Relaxed surfaces of ZnCu6Al6 (Immm)

Miller indices refer to the conventional cell with roughly a = 5.0 Å, b = 8.4 Å, c = 8.6 Å. A slab's termination, or an adsorbate's site, needn't be the most stable one. Unless it was free, the lattice is the bulk crystal's, which may come from another functional.

A (001) slab (12 Al, 12 Cu and 2 Zn atoms), relaxed in r2SCAN with the first 11 atoms held:
26
Lattice="4.9874 0 0 0 8.4118 0 0 0 21.3046" pbc="T T F"
Cu 1.247 2.103 9.202
Cu 3.741 2.103 9.202
Cu 1.247 6.309 9.202
Cu 3.741 6.309 9.202
Al 0 4.206 9.803
Al 0 0 9.972
Al 2.494 1.313 11.333
Cu 0 2.15 11.333
Zn 2.494 4.206 11.333
Cu 0 6.262 11.333
Al 2.494 7.098 11.333
Al 0 2.831 7.036
Al 0 5.581 7.036
Cu 2.494 1.86 7.065
Cu 2.494 6.552 7.065
Zn 0 0 7.209
Al 2.494 4.206 8.072
Al 2.494 0 8.708
Al 0 0 12.808
Al 0 4.206 13.007
Cu 1.274 2.134 13.458
Cu 3.713 2.134 13.458
Cu 1.274 6.278 13.458
Cu 3.713 6.278 13.458
Al 2.494 0 13.822
Al 2.494 4.206 14.085

A (001) slab (12 Al, 12 Cu and 2 Zn atoms), relaxed in r2SCAN with the first 13 atoms held:
26
Lattice="4.9874 0 0 0 8.4118 0 0 0 21.3046" pbc="T T F"
Al 2.494 4.206 5.97
Al 2.494 0 6.232
Cu 1.274 2.134 6.596
Cu 3.713 2.134 6.596
Cu 1.274 6.278 6.596
Cu 3.713 6.278 6.596
Al 0 4.206 7.047
Al 0 0 7.247
Al 2.494 1.313 8.722
Cu 0 2.15 8.722
Zn 2.494 4.206 8.722
Cu 0 6.262 8.722
Al 2.494 7.098 8.722
Al 0 0 9.981
Al 0 4.206 10.256
Cu 1.255 2.149 10.846
Cu 3.732 2.149 10.846
Cu 1.255 6.263 10.846
Cu 3.732 6.263 10.846
Al 2.494 0 11.295
Al 2.494 4.206 12.015
Zn 0 0 12.755
Cu 2.494 1.834 12.974
Al 0 2.828 13.019
Al 0 5.584 13.019
Cu 2.494 6.578 12.974

A (001) slab with H added as an adsorbate (24 Al, 24 Cu, 1 H and 4 Zn atoms), relaxed in r2SCAN with the first 26 atoms held:
53
Lattice="4.9874 8.4118 0 -4.9874 8.4118 0 0 0 21.3046" pbc="T T F"
Al -2.494 4.206 5.97
Al 2.494 4.206 5.97
Al -2.494 8.412 6.232
Al 2.494 8.412 6.232
Cu -3.713 6.278 6.596
Cu -1.274 6.278 6.596
Cu 1.274 6.278 6.596
Cu 3.713 6.278 6.596
Cu -3.713 10.546 6.596
Cu -1.274 10.546 6.596
Cu 1.274 10.546 6.596
Cu 3.713 10.546 6.596
Al 0 4.206 7.047
Al 0 12.618 7.047
Al 0 0 7.247
Al 0 8.412 7.247
Cu 0 2.15 8.722
Zn -2.494 4.206 8.722
Zn 2.494 4.206 8.722
Cu 0 6.262 8.722
Al -2.494 7.098 8.722
Al 2.494 7.098 8.722
Al -2.494 9.725 8.722
Al 2.494 9.725 8.722
Cu 0 10.562 8.722
Cu 0 14.674 8.722
Al 0.051 8.409 9.966
Al 4.972 8.411 10.001
Al -0.006 4.182 10.199
Al -0.019 12.642 10.23
Cu 1.278 6.192 10.802
Cu -3.714 6.283 10.822
Cu -1.223 6.251 10.828
Cu -1.313 10.618 10.828
Cu 3.686 10.58 10.833
Cu 1.191 2.098 10.873
Cu 1.217 10.556 10.873
Cu -1.236 14.723 10.886
Al -2.382 8.41 11.206
Al 2.507 8.421 11.332
Al 2.454 12.655 11.887
Al -2.483 12.602 11.981
Zn 0.124 8.165 12.736
Cu -2.436 6.586 12.942
Zn -4.432 8.259 12.856
Al -0.021 5.434 13.011
Cu 2.362 6.517 12.952
Cu -2.625 10.198 12.963
Cu 2.354 10.342 13.006
Al -0.096 11.245 13.003
Al 0.022 13.98 12.993
Al -0.147 2.706 13.083
H 3.505 10.557 14.135

A (001) slab with H added as an adsorbate (24 Al, 24 Cu, 1 H and 4 Zn atoms), relaxed in r2SCAN with the first 26 atoms held:
53
Lattice="4.9874 8.4118 0 -4.9874 8.4118 0 0 0 21.3046" pbc="T T F"
Al -2.494 4.206 5.97
Al 2.494 4.206 5.97
Al -2.494 8.412 6.232
Al 2.494 8.412 6.232
Cu -3.713 6.278 6.596
Cu -1.274 6.278 6.596
Cu 1.274 6.278 6.596
Cu 3.713 6.278 6.596
Cu -3.713 10.546 6.596
Cu -1.274 10.546 6.596
Cu 1.274 10.546 6.596
Cu 3.713 10.546 6.596
Al 0 4.206 7.047
Al 0 12.618 7.047
Al 0 0 7.247
Al 0 8.412 7.247
Cu 0 2.15 8.722
Zn -2.494 4.206 8.722
Zn 2.494 4.206 8.722
Cu 0 6.262 8.722
Al -2.494 7.098 8.722
Al 2.494 7.098 8.722
Al -2.494 9.725 8.722
Al 2.494 9.725 8.722
Cu 0 10.562 8.722
Cu 0 14.674 8.722
Al -0.043 8.393 10.035
Al 4.945 8.431 10.035
Al -0.005 4.206 10.169
Al 0.001 12.618 10.224
Cu -1.281 2.198 10.822
Cu -1.281 6.214 10.822
Cu 3.714 6.272 10.783
Cu 1.222 10.533 10.843
Cu -1.273 10.552 10.783
Cu 1.222 14.702 10.843
Cu 1.237 2.19 10.867
Cu 1.237 6.222 10.867
Al -2.561 8.419 11.268
Al 2.427 8.404 11.268
Al -2.362 12.618 11.903
Al 2.368 12.618 11.903
Cu -2.49 6.507 12.945
Cu 2.505 6.483 12.948
Cu -2.482 10.341 12.948
Cu 2.497 10.316 12.945
Al -0.004 2.571 13.033
Al -0.004 5.84 13.033
Al -0.037 11.204 12.986
Al -0.037 14.031 12.986
Zn 3.979 8.373 13.499
Zn -1.009 8.451 13.499
H -0.048 4.206 13.703

A (001) slab with H added as an adsorbate (24 Al, 24 Cu, 1 H and 4 Zn atoms), relaxed in r2SCAN with the first 26 atoms held:
53
Lattice="4.9874 8.4118 0 -4.9874 8.4118 0 0 0 21.3046" pbc="T T F"
Al -2.494 4.206 5.97
Al 2.494 4.206 5.97
Al -2.494 8.412 6.232
Al 2.494 8.412 6.232
Cu -3.713 6.278 6.596
Cu -1.274 6.278 6.596
Cu 1.274 6.278 6.596
Cu 3.713 6.278 6.596
Cu -3.713 10.546 6.596
Cu -1.274 10.546 6.596
Cu 1.274 10.546 6.596
Cu 3.713 10.546 6.596
Al 0 4.206 7.047
Al 0 12.618 7.047
Al 0 0 7.247
Al 0 8.412 7.247
Cu 0 2.15 8.722
Zn -2.494 4.206 8.722
Zn 2.494 4.206 8.722
Cu 0 6.262 8.722
Al -2.494 7.098 8.722
Al 2.494 7.098 8.722
Al -2.494 9.725 8.722
Al 2.494 9.725 8.722
Cu 0 10.562 8.722
Cu 0 14.674 8.722
Al 0.04 8.411 9.971
Al 4.948 8.411 9.971
Al -0.007 4.203 10.224
Al 0.007 12.615 10.224
Cu 1.25 2.149 10.829
Cu -1.256 6.257 10.839
Cu -1.25 10.561 10.829
Cu 1.256 14.669 10.839
Cu -1.252 2.142 10.857
Cu 1.261 6.265 10.864
Cu 1.252 10.554 10.857
Cu -1.261 14.677 10.864
Al -2.494 8.416 11.155
Al 2.494 8.402 11.381
Al -2.494 12.569 11.93
Al -2.494 4.247 11.961
Zn -4.701 8.468 12.745
Zn -0.287 8.468 12.745
Cu -2.494 10.161 12.947
Al 0.018 2.876 13.012
Al 0.025 5.607 13.028
Cu 2.494 6.449 13.017
Cu -2.494 6.696 12.95
Cu 2.494 10.353 12.967
Al -0.018 11.287 13.012
Al -0.025 14.019 13.028
H 2.494 5.993 14.453

A (001) slab (24 Al, 24 Cu and 4 Zn atoms), relaxed in r2SCAN with the first 26 atoms held:
52
Lattice="4.9874 8.4118 0 -4.9874 8.4118 0 0 0 21.3046" pbc="T T F"
Al -2.494 4.206 5.97
Al 2.494 4.206 5.97
Al -2.494 8.412 6.232
Al 2.494 8.412 6.232
Cu -3.713 6.278 6.596
Cu -1.274 6.278 6.596
Cu 1.274 6.278 6.596
Cu 3.713 6.278 6.596
Cu -3.713 10.546 6.596
Cu -1.274 10.546 6.596
Cu 1.274 10.546 6.596
Cu 3.713 10.546 6.596
Al 0 4.206 7.047
Al 0 12.618 7.047
Al 0 0 7.247
Al 0 8.412 7.247
Cu 0 2.15 8.722
Zn -2.494 4.206 8.722
Zn 2.494 4.206 8.722
Cu 0 6.262 8.722
Al -2.494 7.098 8.722
Al 2.494 7.098 8.722
Al -2.494 9.725 8.722
Al 2.494 9.725 8.722
Cu 0 10.562 8.722
Cu 0 14.674 8.722
Al -4.957 8.412 9.982
Al 0.035 8.412 9.978
Al -0.008 4.205 10.232
Al -0.008 12.621 10.232
Cu 1.268 2.161 10.818
Cu 1.268 6.248 10.816
Cu 1.268 10.578 10.815
Cu 1.268 14.664 10.817
Cu -1.245 2.15 10.865
Cu -1.244 6.258 10.863
Cu -1.244 10.567 10.861
Cu -1.245 14.676 10.866
Al -2.425 8.412 11.256
Al 2.557 8.413 11.267
Al 2.49 4.204 12.026
Al 2.489 12.62 12.027
Zn -4.651 8.412 12.81
Zn 0.298 8.414 12.794
Al -0.012 2.827 13.017
Al -0.009 5.575 13.016
Cu -2.563 6.593 12.961
Cu 2.414 6.585 12.962
Cu -2.56 10.231 12.96
Cu 2.414 10.24 12.961
Al -0.013 11.248 13.017
Al -0.01 13.996 13.016
